Relaxed structures: amorphous In77Zn10Al8Ga5 oxide

A learned potential made each cell by melting and quenching, and DFT then relaxed it at 0 K.

A cell of the glass, with its volume free (Al3Ga2In31O58Zn4), relaxed in r2SCAN+rVV10:
98
Lattice="10.8063 0 0 0 10.8063 0 0 0 10.8063" pbc="T T T"
O 0.526 10.132 0.385
O 2.492 4.865 0.475
In 3.802 3.156 0.681
In 6.379 5.137 0.742
O 3.017 7.771 0.708
O 8.666 9.16 0.723
O 5.655 9.311 0.809
O 10.169 1.862 0.884
O 7.505 0.819 1.016
O 9.896 4.79 1.053
O 0.255 7.423 1.196
O 7.431 3.512 1.626
Zn 4.691 10.708 1.622
O 1.945 2.429 1.738
In 9.499 0.09 1.79
In 1.548 8.959 1.866
In 0.764 4.098 2.021
O 7.509 6.479 2.029
O 4.662 1.777 2.058
O 4.784 4.731 2.124
In 3.311 6.257 2.055
In 9.313 7.736 2.274
O 2.991 10.329 2.439
In 6.296 8.233 2.506
In 6.667 1.765 2.728
In 8.62 4.684 2.948
O 10.437 9.512 3.066
O 1.842 5.427 3.238
O 4.537 7.527 3.312
In 2.764 1.462 3.394
O 8.536 1.023 3.528
O 5.824 10.219 3.475
O 10.238 3.529 3.597
O 9.72 6.297 3.771
O 7.928 8.527 3.839
In 5.135 4.296 4.151
O 1.775 8.508 4.168
In 3.82 9.276 4.289
O 0.98 0.715 4.511
O 6.239 2.575 4.601
In 0.851 6.635 4.585
O 3.45 3.02 4.683
O 7.216 5.141 4.656
In 7.61 10.39 4.784
In 10.075 1.925 4.863
Ga 0.264 9.678 4.923
O 3.533 0.392 5.057
In 8.305 7.016 5.271
O 4.039 5.502 5.411
O 10.334 8.005 5.711
O 9.527 10.713 5.774
Zn 4.955 1.597 5.868
In 2.553 4.174 6.198
Ga 2.111 0.922 6.292
O 6.467 0.241 6.389
O 1.113 2.601 6.4
O 1.172 5.76 6.443
O 4.076 8.719 6.357
O 9.059 2.772 6.536
In 7.493 4.13 6.517
O 6.747 7.779 6.483
In 4.873 6.757 6.722
O 1.188 10.114 6.793
O 8.747 5.89 7.05
Zn 5.794 9.449 7.141
O 3.563 1.258 7.439
O 5.953 2.905 7.372
In 10.494 6.901 7.569
O 6.142 5.392 7.804
In 2.48 8.796 7.811
In 9.928 10.704 7.837
Zn 6.84 1.32 8.026
In 10.541 3.174 7.955
O 3.422 4.338 8.15
O 9.472 8.793 8.402
Al 5.138 4.054 8.487
O 3.708 7.104 8.499
In 7.397 7.004 8.624
O 0.287 1.353 8.786
O 1.119 7.569 8.935
O 6.327 8.837 8.889
Al 3.938 0.705 9.059
O 8.357 0.738 9.092
O 0.398 4.823 9.088
O 3.412 9.844 9.306
O 8.792 3.801 9.357
In 2.317 5.735 9.383
O 5.632 0.73 9.455
O 9.134 6.623 9.759
In 4.574 8.21 10.148
O 3.046 1.688 10.202
O 5.389 3.778 10.205
Al 9.777 5.062 10.151
O 6.043 6.681 10.32
In 10.347 8.411 10.274
In 7.124 10.185 10.294
In 1.121 1.253 10.726
In 8.385 2.347 10.714

A cell of the glass, with its volume free (Al3Ga2In31O58Zn4), relaxed in r2SCAN+rVV10:
98
Lattice="10.9015 0 0 0 10.9015 0 0 0 10.9015" pbc="T T T"
In 4.825 7.423 0.061
O 0.979 2.367 0.401
In 1.677 6.359 0.386
O 9.012 10.531 0.353
In 10.119 8.596 0.508
Ga 10.532 3.746 0.647
O 9.229 2.423 0.694
O 5.93 9.251 0.81
O 4.334 2.385 0.93
O 3.08 8.047 1.051
In 10.607 0.8 1.205
O 8.294 5.739 1.21
O 0.888 10.021 1.338
In 4.853 0.383 1.408
O 2.836 5.212 1.655
O 5.504 6.38 1.748
O 0.472 7.31 1.901
In 7.451 9.732 2.136
In 3.247 3.345 2.328
O 10.687 4.49 2.305
O 9.067 8.53 2.392
In 6.838 5.017 2.537
O 6.585 0.717 2.561
Zn 1.586 8.748 2.727
In 9.74 6.359 2.779
In 3.792 6.672 2.846
O 3.522 0.246 3.091
O 10.375 0.947 3.324
O 1.74 2.533 3.444
O 5.288 3.707 3.394
O 8.251 3.488 3.623
In 10.422 3.035 3.672
O 3.231 8.459 3.876
O 7.974 6.137 3.991
O 6.54 9.37 4.04
In 1.652 0.561 4.076
In 6.694 2.133 4.117
O 0.559 9.559 4.343
O 2.988 5.516 4.488
In 4.658 10.131 4.474
O 5.332 6.641 4.629
In 9.488 10.518 4.749
O 10.632 5.99 4.761
In 7.1 7.69 5.074
In 4.814 4.674 5.316
Zn 8.345 4.716 5.251
O 8.106 1.107 5.432
O 5.289 1.125 5.465
In 0.031 7.876 5.537
O 0.188 3.116 5.605
O 8.915 8.703 5.609
In 1.373 4.892 5.691
In 3.657 7.422 5.722
O 2.374 0.282 6.048
O 6.58 3.83 5.963
O 3.249 3.72 6.398
O 1.795 7.201 6.398
O 4.756 9.129 6.365
O 10.359 0.292 6.551
In 3.599 1.764 6.767
In 9.671 2.197 6.88
In 6.744 0.576 6.999
O 9.024 4.283 6.958
O 4.549 6.063 7.231
O 7.314 7.144 7.16
In 0.999 10.314 7.532
O 10.772 8.464 7.601
O 1.254 5.18 7.833
O 4.784 0.472 8.019
In 7.072 3.994 8.02
In 8.758 8.488 7.98
Al 4.241 9.672 7.97
O 7.849 1.992 8.156
Ga 5.802 7.012 8.19
O 2.606 9.229 8.341
In 3.323 4.64 8.434
Zn 1.581 7.299 8.382
O 7.591 10.139 8.37
In 10.301 4.705 8.601
O 5.15 3.511 8.674
O 2.66 2.457 8.825
O 10.601 2.6 8.777
O 5.18 8.594 9.019
O 0.892 0.209 9.483
O 8.371 4.753 9.474
Al 1.134 1.946 9.574
O 3.14 6.314 9.69
In 4.52 1.859 9.821
O 6.265 6.317 9.852
O 8.763 7.672 9.983
Zn 6.423 9.921 9.951
In 8.288 1.34 10.109
O 0.84 8.015 10.131
Al 7.946 6.156 10.445
O 6.323 0.922 10.477
O 0.117 5.145 10.502
In 2.16 9.631 10.554
O 3.792 10.835 10.564

A cell of the glass, with its volume free (Al4Ga2In32O61Zn4), relaxed in r2SCAN+rVV10:
103
Lattice="11.0682 0 0 0 11.0682 0 0 0 11.0682" pbc="T T T"
In 5.778 0.608 0.031
Al 4.906 8.723 0.05
O 5.004 4.969 0.302
O 2.119 3.807 0.409
In 9.843 5.672 0.485
O 0.744 6.472 0.702
O 6.325 7.85 0.713
O 4.197 1.923 0.78
O 4.34 10.191 0.855
O 9.617 1.9 1.227
In 0.473 2.743 1.179
In 6.639 5.831 1.241
In 0.38 8.595 1.246
In 3.827 3.913 1.645
O 6.904 10.905 1.616
In 2.775 0.525 1.674
O 9.516 9.254 1.828
O 8.646 6.579 1.931
In 8.868 0.173 1.997
O 1.549 10.015 2.112
O 10.913 4.56 2.548
Ga 1.18 5.953 2.479
O 1.343 1.838 2.809
O 2.793 5.306 2.921
In 5.488 10.059 2.851
O 4.301 8.251 2.958
Zn 9.032 5.187 3.159
O 0.812 7.629 3.175
O 6.466 5.484 3.253
In 8.788 8.126 3.476
O 3.792 11.062 3.509
O 4.102 3.288 3.588
In 2.492 9.038 3.723
O 9.365 0.506 3.978
O 6.854 8.907 4.001
In 5.532 7.102 4.146
O 6.423 0.99 4.175
In 0.395 0.838 4.349
Zn 10.966 3.721 4.379
O 8.855 3.763 4.396
Zn 7.398 2.558 4.47
Al 3.14 4.536 4.558
O 9.228 6.44 4.731
In 4.336 1.625 4.81
O 1.017 10.051 4.967
O 3.934 6.096 5.241
O 1.437 4.51 5.251
In 7.753 10.861 5.301
O 9.014 9.138 5.417
O 2.336 1.25 5.519
Ga 7.969 5.156 5.538
O 3.388 8.899 5.724
O 10.954 2.317 5.783
O 6.663 3.745 5.892
O 6.664 6.531 5.934
O 3.787 3.581 6.078
O 1.267 7.204 6.082
In 10.941 8.77 6.059
Al 3.027 7.255 6.26
Zn 5.153 5.011 6.474
O 5.135 0.952 6.647
In 2.39 10.635 6.707
O 8.152 1.318 6.791
In 1.907 2.947 6.827
In 11.065 5.82 6.923
In 7.829 7.969 6.939
O 9.063 4.976 7.091
O 7.066 9.921 7.222
In 9.691 2.804 7.361
O 9.864 7.613 7.502
In 6.171 2.538 7.653
O 0.676 9.757 7.772
O 0.398 4.031 7.943
O 3.505 6.884 7.89
In 5.221 10.543 8.123
O 2.053 1.376 8.279
O 5.746 4.63 8.317
In 8.431 0.116 8.52
O 3.307 9.945 8.484
O 8.008 3.172 8.674
O 7.028 7.184 8.761
In 7.728 5.25 8.883
O 0.758 6.767 8.923
O 10.11 1.365 8.972
O 3.004 4.158 8.987
In 2.354 8.213 9.131
O 5.079 1.438 9.244
Al 10.48 8.128 9.167
O 9.233 9.506 9.345
In 0.684 0.122 9.389
In 4.382 5.715 9.476
In 1.218 4.884 9.823
In 3.15 2.247 9.922
O 5.945 9.667 9.923
O 9.402 7.132 10.203
O 7.678 0.895 10.292
In 7.728 8.446 10.348
O 0.654 9.1 10.257
In 8.827 2.622 10.52
O 3.769 7.545 10.513
O 10.571 3.923 10.656
O 1.553 1.122 11.02
O 7.95 4.704 10.995

A cell of the glass, with its volume free (Al3Ga2In31O58Zn4), relaxed in r2SCAN+rVV10:
98
Lattice="10.811 0 0 0 10.811 0 0 0 10.811" pbc="T T T"
O 1.559 8.551 0.203
O 7.396 3.446 0.261
O 9.866 6.194 0.409
In 0.638 4.706 0.453
O 7.97 0.639 0.632
In 6.143 7.742 0.736
O 1.908 2.988 0.79
In 9.196 2.354 1.07
O 2.977 0.237 1.203
O 10.768 0.635 1.163
O 2.222 5.787 1.329
O 5.395 9.608 1.383
In 6.264 2.001 1.635
O 4.64 6.601 1.565
In 9.474 9.667 1.645
Zn 3.307 4.154 1.829
O 10.128 3.992 1.994
In 2.106 7.756 2.042
O 7.857 8.177 1.954
In 1.59 1.551 2.195
In 9.172 6.467 2.362
O 10.768 8.139 2.632
Al 3.875 10.611 2.648
O 4.96 3.532 2.794
O 7.482 5.359 2.812
O 7.877 2.321 2.905
O 5.432 0.621 3.158
In 5.527 5.703 3.175
O 3.333 9.056 3.225
In 6.686 9.651 3.275
O 1.998 3.811 3.434
O 8.665 10.237 3.437
O 0.128 1.693 3.696
O 2.892 0.919 3.783
In 10.784 3.866 3.923
O 2.224 6.887 4.137
O 5.931 7.838 4.098
Zn 7.654 4.093 4.207
O 10.125 5.847 4.223
In 8.938 1.214 4.35
In 4.8 2.213 4.508
In 0.354 7.673 4.666
In 3.928 7.944 4.875
In 2.605 4.975 5.035
In 1.182 0.581 5.089
O 9.136 3.23 5.122
O 4.568 5.815 5.077
O 6.364 3.314 5.561
O 6.955 9.881 5.573
In 7.385 7.791 5.701
O 1.144 9.369 5.657
O 3.494 3.273 5.801
O 7.675 5.677 5.858
O 9.978 0.615 6.037
O 9.502 7.861 5.957
O 4.818 0.794 6.155
O 1.043 5.409 6.379
In 9.717 5.574 6.578
O 2.034 0.923 6.893
In 5.685 5.201 6.866
O 3.723 8.419 6.882
Ga 3.562 1.904 7.008
In 7.941 2.882 6.954
In 9.975 9.633 6.992
Ga 6.234 10.757 7.064
O 6.246 7.316 7.433
In 2.353 9.79 7.521
O 9.725 3.663 7.637
O 7.283 1.224 8.008
Zn 2.103 4.934 7.976
O 3.983 5.683 8.098
O 8.191 9.426 8.073
Al 4.899 8.134 8.191
O 7.003 4.28 8.322
O 4.383 2.519 8.449
O 0.628 9.063 8.41
O 9.416 6.453 8.515
O 5.396 9.857 8.496
Al 10.711 2.698 8.729
O 1.598 3.126 8.651
Zn 7.841 7.668 8.726
O 10.351 0.979 9.034
O 2.694 0.127 9.365
In 8.441 0.118 9.495
O 1.475 5.892 9.579
In 5.829 3.253 9.697
In 0.074 7.494 9.808
In 8.467 5.017 9.918
O 4.424 7.984 9.901
In 3.03 2.316 10.008
O 7.098 6.631 10.146
O 10.031 3.471 10.206
In 3.53 6.103 10.305
In 0.814 10.427 10.271
O 9.685 9.283 10.439
In 4.414 10.296 10.438
O 4.186 4.157 10.72
O 5.089 1.516 10.803

A cell of the glass, with its volume free (Al3Ga2In31O58Zn4), relaxed in r2SCAN+rVV10:
98
Lattice="10.823 0 0 0 10.823 0 0 0 10.823" pbc="T T T"
In 7.844 4.041 0.016
O 9.464 5.477 0.049
In 4.307 3.783 0.088
O 6.114 2.964 0.442
O 4.256 0.005 0.595
In 6.292 0.905 0.637
In 10.1 1.238 0.558
Zn 8.197 9.131 0.629
O 9.922 8.39 0.687
O 0.987 10.812 0.855
O 8.337 0.422 1.23
O 2.987 2.687 1.182
O 4.629 5.525 1.234
O 7.18 6.663 1.385
O 10.805 2.996 1.541
Zn 9.241 6.765 1.504
In 3.033 6.94 1.936
O 4.76 8.186 1.943
O 7.889 3.771 2.098
O 1.566 5.439 2.057
In 6.243 4.954 2.552
O 7.737 8.986 2.628
In 1.828 3.424 2.685
In 4.614 10.108 2.691
O 6.264 0.622 2.758
Ga 6.372 7.823 2.863
O 1.519 8.211 2.941
In 1.048 10.227 2.975
Al 8.13 10.645 2.963
In 9.604 3.9 3.145
O 2.943 0.231 3.221
O 9.563 6.076 3.286
O 9.913 10.724 3.275
In 0.834 6.392 3.921
O 5.477 3.691 3.97
O 6.58 6.419 4.006
O 3.083 6.311 4.208
O 0.481 4.135 4.334
O 5.389 8.954 4.435
O 0.948 1.426 4.507
In 6.615 2.086 4.453
O 2.872 2.996 4.507
O 7.859 0.331 4.709
O 8.627 2.882 4.755
In 8.431 6.672 5.026
In 3.169 0.871 5.191
In 9.863 0.934 5.168
In 4.019 4.582 5.251
In 3.918 7.769 5.499
Al 1.272 2.962 5.568
O 10.598 6.899 5.72
O 5.311 0.924 5.759
O 8.087 8.494 5.85
O 2.946 9.634 5.762
In 6.553 9.929 5.931
O 4.834 6.157 6.383
O 7.709 5.39 6.497
O 1.912 4.412 6.555
O 10.812 10.372 6.65
O 10.549 2.455 6.683
In 8.941 3.797 6.76
O 2.264 1.777 6.871
O 4.838 3.421 6.968
O 2.525 7.288 7.297
In 1.688 9.19 7.292
In 0.727 6.018 7.371
In 9.38 8.957 7.397
O 7.534 2.515 7.596
O 7.963 10.56 7.573
In 5.973 5.106 7.712
In 5.506 1.553 7.864
In 0.654 1.078 8.082
O 5.39 9.997 8.053
In 2.895 3.449 8.163
O 9.895 5.038 8.241
O 0.198 8.112 8.474
Ga 8.459 1.338 8.728
O 8.075 8.26 8.918
Al 6.967 9.749 8.948
O 4.256 4.833 9.136
O 2.119 10.275 9.128
O 1.613 5.213 9.242
Zn 8.731 6.428 9.164
In 3.147 6.599 9.216
O 9.96 0.295 9.367
O 4.025 2.034 9.354
O 4.975 7.523 9.354
O 6.838 0.822 9.475
O 7.013 5.415 9.491
O 1.264 2.452 9.569
O 9.179 2.683 9.999
In 4.3 9.357 9.956
In 0.084 4.158 10.171
In 0.712 8.988 10.413
In 2.583 1.112 10.708
Zn 6.01 6.758 10.723
O 6.485 9.473 10.678
O 2.573 7.975 10.776

A cell of the glass, with its volume free (Al3Ga2In31O58Zn4), relaxed in r2SCAN+rVV10:
98
Lattice="10.8716 0 0 0 10.8716 0 0 0 10.8716" pbc="T T T"
In 2.216 7.967 0.117
O 1.316 1.744 0.162
In 5.181 5.786 0.334
O 9.737 0.661 0.406
In 8.42 4.019 0.399
O 7.43 2.218 0.454
O 7.076 10.457 0.578
O 3.687 9.676 0.827
O 8.731 6.01 1.221
O 3.565 6.766 1.205
O 0.495 7.201 1.164
In 2.875 0.743 1.287
O 6.304 7.429 1.348
In 5.742 2.256 1.627
In 10.679 5.066 1.931
In 3.081 4.306 2.028
In 10.769 1.661 2.069
O 5.34 4.398 2.05
O 8.773 8.587 2.211
O 9.33 3.28 2.264
Al 7.811 7.136 2.258
O 3.784 2.221 2.488
In 4.531 8.348 2.451
O 1.352 0.266 2.572
O 1.142 3.527 2.566
In 7.695 10.408 2.61
Zn 10.571 8.003 2.752
O 6.783 1.403 3.191
O 6.134 9.335 3.446
O 9.417 0.498 3.497
O 2.701 8.459 3.453
O 10.523 6.016 3.728
O 2.883 5.164 3.894
O 7.528 6.551 3.896
In 5.611 5.039 4.03
In 8.497 2.326 4.081
O 4.954 6.97 4.17
Zn 3.613 2.205 4.448
O 10.769 8.864 4.419
In 1.805 10.101 4.379
O 7.286 3.949 4.704
In 1.006 4.354 4.68
O 3.471 0.385 4.998
In 8.877 5.302 4.998
In 3.014 7.008 5.031
In 6.487 8.137 5.131
O 10.006 3.494 5.201
O 4.782 3.554 5.291
In 9.74 10.45 5.526
O 0.679 0.526 5.63
O 2.236 3.002 5.721
Ga 0.27 7.657 5.815
O 1.256 5.995 6.048
O 8.418 1.283 6.135
O 2.008 8.581 6.121
O 7.964 9.375 6.186
O 4.963 9.098 6.303
O 9.645 6.606 6.359
Al 4.286 10.698 6.411
In 6.388 2.874 6.467
O 5.548 0.999 6.842
O 3.924 6.239 6.798
In 3.485 4.27 6.923
O 6.811 6.955 6.988
In 1.735 1.505 7.127
O 10.47 8.973 7.17
O 7.975 3.828 7.392
In 7.18 10.81 7.519
In 9.514 2.458 7.583
In 8.66 7.89 7.702
Zn 10.813 5.666 7.843
O 3.105 10.813 7.793
In 4.889 7.716 7.881
O 0.193 3.793 8.08
O 5.284 3.911 8.071
In 1.502 8.918 8.147
O 0.113 1.086 8.401
O 2.778 2.89 8.427
In 6.967 5.298 8.49
O 8.207 1.041 8.904
O 8.947 6.033 8.904
O 5.953 9.667 8.885
O 0.816 7.043 9.149
O 3.352 8.411 9.179
Zn 4.422 3.002 9.588
O 5.863 6.931 9.558
O 8.767 8.645 9.697
In 4.134 10.398 9.659
In 1.34 3.559 9.858
Ga 0.262 0.432 10.104
O 1.265 9.781 10.099
O 6.605 4.508 10.413
In 9.962 7.02 10.44
In 6.874 8.607 10.51
Al 8.094 0.776 10.626
O 4.465 1.385 10.718
O 3.239 4.248 10.799
O 10.526 4.454 10.81
